Relaxed crystal structures

ZnInAlO4 (Cmcm), relaxed in PBE0:
{"group": "Cmcm", "cell": {"a": 5.773, "b": 8.793, "c": 6.345}, "sites": [["Zn", "4c", 0, 0.336, 0.25], ["In", "4a", 0, 0, 0], ["Al", "4c", 0, 0.6499, 0.25], ["O", "8f", 0, 0.2403, 0.5215], ["O", "8g", 0.2358, 0.5151, 0.25]]}
